Relaxed surfaces of NiTa2O6 (P42/mnm)

Miller indices refer to the conventional cell with roughly a = 4.7 Å, c = 9.1 Å. A slab's termination, or an adsorbate's site, needn't be the most stable one. Unless it was free, the lattice is the bulk crystal's, which may come from another functional.

A (110) slab with OH added as an adsorbate (1 H, 12 Ni, 73 O and 24 Ta atoms, net moment 0.1 μB), relaxed in r2SCAN with the first 66 atoms held:
110
Lattice="9.0847 0 0 0 13.369 0 0 0 24.2935" pbc="T T F"
O 4.542 0.007 6.248
O 4.542 6.691 6.248
O 1.552 0.008 6.284
O 7.532 0.008 6.284
O 1.552 6.692 6.284
O 7.532 6.692 6.284
Ta 2.989 0.007 7.38
Ta 6.096 0.007 7.38
O 0 2.12 7.393
O 2.95 2.078 7.384
O 6.135 2.078 7.384
O 0 4.579 7.397
O 2.948 4.621 7.384
O 6.137 4.621 7.384
Ta 2.989 6.692 7.38
Ta 6.096 6.692 7.38
O 0 8.805 7.393
O 2.95 8.763 7.384
O 6.135 8.763 7.384
O 0 11.263 7.397
O 2.948 11.306 7.384
O 6.137 11.306 7.384
Ni 0 0.007 7.487
Ni 0 6.692 7.487
Ni 4.542 3.352 7.597
Ni 4.542 10.036 7.597
Ta 1.54 3.348 7.703
Ta 7.544 3.348 7.703
Ta 1.54 10.033 7.703
Ta 7.544 10.033 7.703
O 4.542 0.006 8.838
O 4.542 6.69 8.838
O 1.64 0.006 8.941
O 7.444 0.006 8.941
O 1.64 6.691 8.941
O 7.444 6.691 8.941
O 1.531 3.342 9.557
O 4.542 3.342 9.611
O 7.554 3.342 9.557
O 1.531 10.027 9.557
O 4.542 10.026 9.611
O 7.554 10.027 9.557
Ta 1.532 -0.001 10.897
Ni 4.542 0 10.897
Ta 7.553 -0.001 10.897
O 0 1.29 10.9
O 2.948 1.414 10.9
O 6.137 1.414 10.9
Ni 0 3.341 10.896
Ta 3.061 3.342 10.897
Ta 6.024 3.342 10.897
O 2.948 5.27 10.894
O 6.137 5.27 10.894
O 0 5.393 10.893
Ta 1.532 6.684 10.897
Ni 4.542 6.684 10.897
Ta 7.553 6.684 10.897
O 0 7.975 10.9
O 2.948 8.099 10.9
O 6.137 8.099 10.9
Ni 0 10.026 10.896
Ta 3.061 10.026 10.897
Ta 6.024 10.026 10.897
O 2.948 11.954 10.894
O 6.137 11.954 10.894
O 0 12.078 10.893
O 1.537 3.337 12.237
O 4.544 3.342 12.183
O 7.554 3.342 12.238
O 4.575 10.015 12.167
O 7.557 10.002 12.186
O 1.61 10.035 12.253
O 7.469 0.035 12.853
O 1.628 0.074 12.851
O 4.586 0.052 12.943
O 1.629 6.633 12.858
O 7.473 6.657 12.859
O 4.565 6.645 12.953
Ta 7.618 10.036 14.032
Ta 1.563 3.319 14.093
Ta 7.55 3.35 14.095
Ni 4.593 10.021 14.146
Ni 4.558 3.332 14.206
O 3.072 11.337 14.175
O 9.05 11.299 14.186
Ni 0.017 6.676 14.339
O 3.031 8.708 14.316
O 9.079 8.774 14.32
Ta 1.611 10.017 14.331
Ni 0.032 13.361 14.306
O 0.017 2.108 14.422
O 2.959 2.053 14.422
O 6.163 2.063 14.433
O 0.018 4.564 14.415
O 2.96 4.606 14.414
O 6.153 4.618 14.409
Ta 3.02 6.685 14.378
Ta 6.106 6.725 14.396
O 6.154 8.744 14.386
O 6.163 11.299 14.374
Ta 3.034 13.315 14.351
Ta 6.123 13.343 14.4
O 1.547 6.7 15.466
O 4.559 6.663 15.53
O 7.578 6.669 15.48
O 1.576 13.257 15.471
O 4.563 13.356 15.521
O 7.591 13.352 15.482
O 1.541 10.349 16.187
H 1.468 11.227 16.584

A (110) slab (12 Ni, 72 O and 24 Ta atoms), relaxed in HSE06+D4 with the first 66 atoms held:
108
Lattice="9.0847 0 0 0 13.369 0 0 0 24.2935" pbc="T T F"
O 4.542 0.007 6.248
O 4.542 6.691 6.248
O 1.552 0.008 6.284
O 7.532 0.008 6.284
O 1.552 6.692 6.284
O 7.532 6.692 6.284
Ta 2.989 0.007 7.38
Ta 6.096 0.007 7.38
O 0 2.12 7.393
O 2.95 2.078 7.384
O 6.135 2.078 7.384
O 0 4.579 7.397
O 2.948 4.621 7.384
O 6.137 4.621 7.384
Ta 2.989 6.692 7.38
Ta 6.096 6.692 7.38
O 0 8.805 7.393
O 2.95 8.763 7.384
O 6.135 8.763 7.384
O 0 11.263 7.397
O 2.948 11.306 7.384
O 6.137 11.306 7.384
Ni 0 0.007 7.487
Ni 0 6.692 7.487
Ni 4.542 3.352 7.597
Ni 4.542 10.036 7.597
Ta 1.54 3.348 7.703
Ta 7.544 3.348 7.703
Ta 1.54 10.033 7.703
Ta 7.544 10.033 7.703
O 4.542 0.006 8.838
O 4.542 6.69 8.838
O 1.64 0.006 8.941
O 7.444 0.006 8.941
O 1.64 6.691 8.941
O 7.444 6.691 8.941
O 1.531 3.342 9.557
O 4.542 3.342 9.611
O 7.554 3.342 9.557
O 1.531 10.027 9.557
O 4.542 10.026 9.611
O 7.554 10.027 9.557
Ta 1.532 -0.001 10.897
Ni 4.542 0 10.897
Ta 7.553 -0.001 10.897
O 0 1.29 10.9
O 2.948 1.414 10.9
O 6.137 1.414 10.9
Ni 0 3.341 10.896
Ta 3.061 3.342 10.897
Ta 6.024 3.342 10.897
O 2.948 5.27 10.894
O 6.137 5.27 10.894
O 0 5.393 10.893
Ta 1.532 6.684 10.897
Ni 4.542 6.684 10.897
Ta 7.553 6.684 10.897
O 0 7.975 10.9
O 2.948 8.099 10.9
O 6.137 8.099 10.9
Ni 0 10.026 10.896
Ta 3.061 10.026 10.897
Ta 6.024 10.026 10.897
O 2.948 11.954 10.894
O 6.137 11.954 10.894
O 0 12.078 10.893
O 1.541 3.343 12.231
O 4.542 3.343 12.166
O 7.544 3.343 12.231
O 1.541 10.028 12.231
O 4.542 10.028 12.166
O 7.544 10.028 12.231
O 1.647 6.681 12.841
O 7.438 6.681 12.841
O 1.647 13.366 12.841
O 7.438 13.366 12.841
O 4.542 6.681 12.958
O 4.542 13.366 12.958
Ta 1.54 3.34 14.078
Ta 7.545 3.34 14.078
Ta 1.54 10.025 14.078
Ta 7.545 10.025 14.078
Ni 4.542 3.341 14.193
Ni 4.542 10.026 14.193
Ni 0 6.682 14.303
Ni 0 13.367 14.303
O 0 2.122 14.377
O 2.94 2.069 14.387
O 6.144 2.069 14.387
O 0 4.558 14.38
O 2.94 4.611 14.389
O 6.145 4.611 14.389
Ta 2.992 6.682 14.395
Ta 6.093 6.682 14.395
O 0 8.807 14.377
O 2.94 8.754 14.387
O 6.144 8.754 14.387
O 0 11.243 14.38
O 2.94 11.296 14.389
O 6.145 11.296 14.389
Ta 2.992 13.367 14.395
Ta 6.093 13.367 14.395
O 1.568 -0.001 15.495
O 7.516 -0.001 15.495
O 1.568 6.683 15.495
O 4.542 6.683 15.524
O 7.516 6.683 15.495
O 4.542 13.367 15.524
